Relaxed structures: P6/mmm TaB2(10-11) on Pnma NdRhO3(100)

6 cells of TaB2(10-11) on 2 of NdRhO3(100), with [2-1-1-3] along [01-1]; the film is strained by +4.3% and +1.2% in the plane and −0.6% along its normal. The learned potential PET-MAD placed the film on the substrate, for up to three pairs of terminations. DFT then relaxed up to 6 Å on each side of the interface, with the rest of the substrate held and the rest of the film rigid, and the same atoms of each slab alone.

The strained slab of P6/mmm TaB2(10-11) alone (72 B and 36 Ta atoms), relaxed in r2SCAN+rVV10:
108
Lattice="5.3421 7.7688 0 -5.3421 7.7688 0 0 0 24" pbc="T T F"
B 0.606 5.028 6.551
B -1.174 7.618 6.552
B 3.277 8.913 6.552
B -2.955 10.207 6.552
B 1.497 11.502 6.552
B -0.284 14.091 6.552
B 0.977 3.369 6.882
B -0.803 5.959 6.882
B 3.648 7.254 6.883
B -2.584 8.549 6.883
B 1.868 9.844 6.882
B 0.087 12.433 6.882
Ta 0.33 0.968 6.967
Ta -1.45 3.557 6.967
Ta 3.001 4.852 6.968
Ta -3.231 6.147 6.967
Ta 1.221 7.441 6.967
Ta -0.56 10.031 6.968
B 0.054 2.696 8.574
B -1.727 5.286 8.574
B 2.725 6.58 8.574
B -3.508 7.875 8.574
B 0.944 9.17 8.574
B -0.837 11.76 8.574
Ta 0.691 5.098 8.941
Ta -1.09 7.687 8.941
Ta 3.362 8.982 8.941
Ta -2.871 10.277 8.941
Ta 1.581 11.572 8.941
Ta -0.2 14.161 8.941
B 0.453 1.045 9.247
B -1.328 3.635 9.247
B 3.124 4.929 9.247
B -3.108 6.224 9.247
B 1.343 7.519 9.247
B -0.437 10.109 9.247
B 2.171 4.247 10.634
B 0.39 6.836 10.634
B 4.842 8.131 10.634
B -1.39 9.426 10.634
B 3.061 10.72 10.634
B 1.281 13.31 10.634
Ta 0.153 2.764 10.983
Ta -1.627 5.353 10.983
Ta 2.824 6.648 10.983
Ta -3.408 7.943 10.983
Ta 1.044 9.238 10.983
Ta -0.737 11.827 10.983
B 0.805 5.2 11.315
B -0.976 7.789 11.315
B 3.476 9.084 11.315
B -2.757 10.379 11.315
B 1.695 11.674 11.315
B -0.086 14.263 11.315
B -0.131 4.52 12.688
B -1.912 7.109 12.688
B 2.54 8.404 12.688
B -3.693 9.699 12.688
B 0.759 10.994 12.688
B -1.022 13.583 12.688
Ta 2.314 4.352 13.034
Ta 0.534 6.941 13.034
Ta 4.985 8.236 13.034
Ta -1.247 9.531 13.034
Ta 3.205 10.826 13.034
Ta 1.424 13.415 13.034
B 0.297 2.885 13.376
B -1.484 5.475 13.376
B 2.968 6.77 13.376
B -3.265 8.064 13.376
B 1.187 9.359 13.376
B -0.594 11.949 13.376
B -0.656 2.185 14.754
B -2.437 4.775 14.754
B 2.015 6.07 14.754
B -4.218 7.365 14.754
B 0.234 8.659 14.754
B -1.547 11.249 14.754
Ta 0.003 4.606 15.07
Ta -1.778 7.196 15.07
Ta 2.674 8.491 15.07
Ta -3.559 9.785 15.07
Ta 0.893 11.08 15.07
Ta -0.888 13.67 15.07
B -0.256 0.532 15.435
B -2.037 3.122 15.435
B 2.415 4.417 15.435
B -3.817 5.712 15.435
B 0.634 7.006 15.435
B -1.146 9.596 15.435
Ta -0.536 2.262 17.054
B 1.483 3.739 17.11
Ta -2.317 4.852 17.054
Ta 2.135 6.147 17.054
B -0.298 6.328 17.11
Ta -4.097 7.442 17.054
B 4.154 7.623 17.11
Ta 0.355 8.736 17.054
B -2.079 8.918 17.11
B 2.373 10.212 17.11
Ta -1.426 11.326 17.054
B 0.592 12.802 17.11
B 0.053 4.648 17.441
B -1.728 7.238 17.441
B 2.724 8.533 17.441
B -3.508 9.828 17.441
B 0.943 11.122 17.441
B -0.837 13.712 17.441

The interface (72 B, 32 Nd, 96 O, 32 Rh and 36 Ta atoms), relaxed in r2SCAN+rVV10:
268
Lattice="5.3421 7.7688 0 -5.3421 7.7688 0 0 0 50.4" pbc="T T F"
O 0.737 3.733 7.648
O 0.737 11.502 7.648
O -0.945 7.872 7.677
O 4.397 7.872 7.677
Nd -0.024 5.808 8.336
Nd -0.024 13.577 8.336
O -2.898 9.626 8.429
O 2.444 9.626 8.429
O -2.34 5.692 8.797
O 3.002 5.692 8.797
Rh -2.554 7.741 8.823
Rh 2.789 7.741 8.823
Nd -0.127 1.9 8.905
Rh 2.333 3.689 8.897
Nd -0.127 9.669 8.905
Rh 2.333 11.458 8.897
O -4.361 7.432 9.87
O 0.981 7.432 9.87
O 0.996 4.467 10.108
O 0.995 12.236 10.108
O -1.58 3.406 10.453
O -1.58 11.175 10.453
O -1.701 8.064 10.621
O 3.641 8.064 10.621
O 0.562 1.937 11.335
Nd -2.767 5.853 11.283
Nd 2.575 5.853 11.283
O 0.562 9.706 11.335
Rh 0.01 3.849 11.712
Rh -5.317 7.777 11.666
Rh 0.026 7.777 11.666
Rh 0.01 11.618 11.712
O -0.528 5.813 11.882
O -0.528 13.582 11.882
Nd -2.539 9.73 12.107
Nd 2.803 9.73 12.107
O 1.685 4.293 12.874
O -3.657 7.36 12.874
O 1.685 7.36 12.874
O 1.685 12.062 12.874
O -0.986 3.476 13.502
O -0.986 8.177 13.502
O 4.356 8.177 13.502
O -0.986 11.245 13.502
Nd 0.135 5.827 14.197
Nd 0.135 13.595 14.197
O -3.257 9.711 14.449
O 2.085 9.711 14.449
Rh -2.671 3.884 14.644
Rh 2.671 3.884 14.644
Rh -2.671 7.769 14.644
Rh 2.671 7.769 14.644
O -2.085 5.827 14.838
O 3.257 5.827 14.838
Nd -0.134 1.942 15.09
Nd -0.134 9.711 15.09
O 0.986 4.293 15.785
O -4.356 7.36 15.785
O 0.986 7.36 15.785
O 0.986 12.062 15.785
O -1.685 3.476 16.413
O -1.685 8.177 16.413
O 3.657 8.177 16.413
O -1.685 11.245 16.413
Nd -2.806 5.827 17.109
Nd 2.537 5.827 17.109
O 0.586 1.942 17.361
O 0.586 9.711 17.361
Rh 0 0 17.555
Rh 0 3.884 17.555
Rh 0 7.769 17.555
Rh 0 11.653 17.555
O -0.586 5.827 17.749
O -0.586 13.595 17.749
Nd -2.537 9.711 18.001
Nd 2.806 9.711 18.001
O 1.685 4.293 18.697
O -3.657 7.36 18.697
O 1.685 7.36 18.697
O 1.685 12.062 18.697
O -0.986 3.476 19.325
O -0.986 8.177 19.325
O 4.356 8.177 19.325
O -0.986 11.245 19.325
Nd 0.135 5.827 20.02
Nd 0.135 13.595 20.02
O -3.257 9.711 20.272
O 2.085 9.711 20.272
Rh -2.671 3.884 20.466
Rh 2.671 3.884 20.466
Rh -2.671 7.769 20.466
Rh 2.671 7.769 20.466
O -2.085 5.827 20.661
O 3.257 5.827 20.661
Nd -0.134 1.942 20.913
Nd -0.134 9.711 20.913
O 0.986 4.293 21.608
O -4.356 7.36 21.608
O 0.986 7.36 21.608
O 0.986 12.062 21.608
O -1.685 3.476 22.236
O -1.685 8.177 22.236
O 3.657 8.177 22.236
O -1.685 11.245 22.236
Nd -2.806 5.827 22.932
Nd 2.537 5.827 22.932
O 0.586 1.942 23.184
O 0.586 9.711 23.184
Rh 0 0 23.378
Rh 0 3.884 23.378
Rh 0 7.769 23.378
Rh 0 11.653 23.378
O -0.586 5.827 23.572
O -0.586 13.595 23.572
Nd -2.537 9.711 23.824
Nd 2.806 9.711 23.824
O 1.685 4.293 24.52
O -3.657 7.36 24.52
O 1.685 7.36 24.52
O 1.685 12.062 24.52
O -0.99 8.186 25.147
O 4.362 8.19 25.144
O -0.979 11.23 25.144
O -0.99 3.475 25.15
Nd 0.107 5.78 25.877
Nd 0.128 13.593 25.852
O 2.058 9.69 26.161
Rh 2.655 3.89 26.285
Rh -2.71 7.736 26.276
Rh 2.642 7.73 26.263
O -3.298 9.701 26.327
Rh 2.617 11.653 26.276
O -2.142 5.809 26.472
O 3.238 5.818 26.504
Nd -0.28 1.968 26.799
Nd -0.157 9.715 26.781
O 1.016 7.333 27.398
O 0.987 12.023 27.438
O 1.054 4.177 27.495
O -4.337 7.42 27.453
O -1.783 3.54 28.042
O -1.763 8.058 28.143
O 3.58 8.07 28.102
O -1.707 11.376 28.058
Nd -2.926 5.786 28.683
Nd 2.382 5.802 28.691
Nd -3.007 9.735 28.973
O 0.332 9.627 29.118
O 0.074 1.971 29.255
O -0.663 5.839 29.337
Nd 2.634 9.692 29.383
Rh 5.089 7.721 29.502
Rh -0.3 7.753 29.63
Rh 0.019 11.48 29.696
Rh -0.216 4.032 29.838
O -0.643 13.534 30.073
O 1.602 7.484 30.191
O -3.973 7.432 30.641
O -2.895 4.52 30.91
O -2.21 10.852 30.95
B 1.224 11.621 31.313
B -0.707 13.765 31.47
B 0.578 4.889 31.665
B -1.188 7.592 31.656
B 3.348 8.943 31.927
B -3.076 10.111 31.861
Ta 0.362 0.894 32.03
Ta 1.257 7.436 32.09
Ta -0.502 10.075 32.119
Ta -1.397 3.568 32.173
Ta -3.124 6.227 32.205
Ta 2.91 4.773 32.313
B 3.63 7.196 32.339
B 0.931 3.28 32.435
B -0.74 5.988 32.395
B 1.909 9.826 32.365
B 0.053 12.475 32.422
B -2.459 8.578 32.467
B -1.689 5.295 33.81
B 2.737 6.597 33.836
B -3.479 7.92 33.803
B 0.989 9.175 33.825
B -0.815 11.756 33.805
B 0.085 2.677 33.857
Ta 1.612 11.587 34.135
Ta -0.144 14.202 34.143
Ta 0.724 5.093 34.169
Ta -1.015 7.697 34.18
Ta 3.412 9.002 34.216
Ta -2.809 10.292 34.237
B 0.487 1.055 34.476
B -1.28 3.657 34.513
B -3.061 6.255 34.511
B 1.397 7.55 34.528
B -0.367 10.124 34.488
B 3.178 4.97 34.559
B 2.224 4.286 35.905
B 0.461 6.875 35.896
B 4.915 8.17 35.888
B -1.314 9.464 35.892
B 3.123 10.764 35.891
B 1.331 13.34 35.872
Ta 0.218 2.813 36.245
Ta -1.553 5.414 36.239
Ta -3.343 7.981 36.231
Ta 1.118 9.3 36.236
Ta -0.676 11.859 36.225
Ta 2.888 6.712 36.251
B 0.87 5.241 36.567
B -0.911 7.83 36.567
B 3.541 9.125 36.567
B -2.691 10.42 36.567
B 1.76 11.714 36.567
B -0.02 14.304 36.567
B -0.066 4.561 37.94
B -1.847 7.15 37.94
B 2.605 8.445 37.94
B -3.628 9.74 37.94
B 0.824 11.035 37.94
B -0.957 13.624 37.94
Ta -0.292 0.508 38.286
Ta -2.072 3.098 38.286
Ta 2.379 4.393 38.286
Ta -3.853 5.687 38.286
Ta 0.599 6.982 38.286
Ta -1.182 9.572 38.286
B 0.362 2.926 38.628
B -1.419 5.516 38.628
B 3.033 6.811 38.628
B -3.2 8.105 38.628
B 1.252 9.4 38.628
B -0.528 11.99 38.628
B -0.591 2.226 40.006
B -2.372 4.816 40.006
B 2.08 6.111 40.006
B -4.152 7.406 40.006
B 0.299 8.7 40.006
B -1.481 11.29 40.006
Ta 0.068 4.647 40.322
Ta -1.713 7.237 40.322
Ta 2.739 8.531 40.322
Ta -3.494 9.826 40.322
Ta 0.958 11.121 40.322
Ta -0.822 13.711 40.322
B -0.191 0.573 40.687
B -1.971 3.163 40.687
B 2.48 4.458 40.687
B -3.752 5.752 40.687
B 0.7 7.047 40.687
B -1.081 9.637 40.687
Ta -0.471 2.303 42.306
Ta -2.251 4.893 42.306
Ta 2.2 6.188 42.306
Ta -4.032 7.482 42.306
Ta 0.42 8.777 42.306
Ta -1.361 11.367 42.306
B 1.548 3.779 42.362
B -0.233 6.369 42.362
B 4.219 7.664 42.362
B -2.014 8.959 42.362
B 2.438 10.253 42.362
B 0.658 12.843 42.362
B 0.118 4.689 42.693
B -1.663 7.279 42.693
B 2.789 8.574 42.693
B -3.443 9.868 42.693
B 1.008 11.163 42.693
B -0.772 13.753 42.693
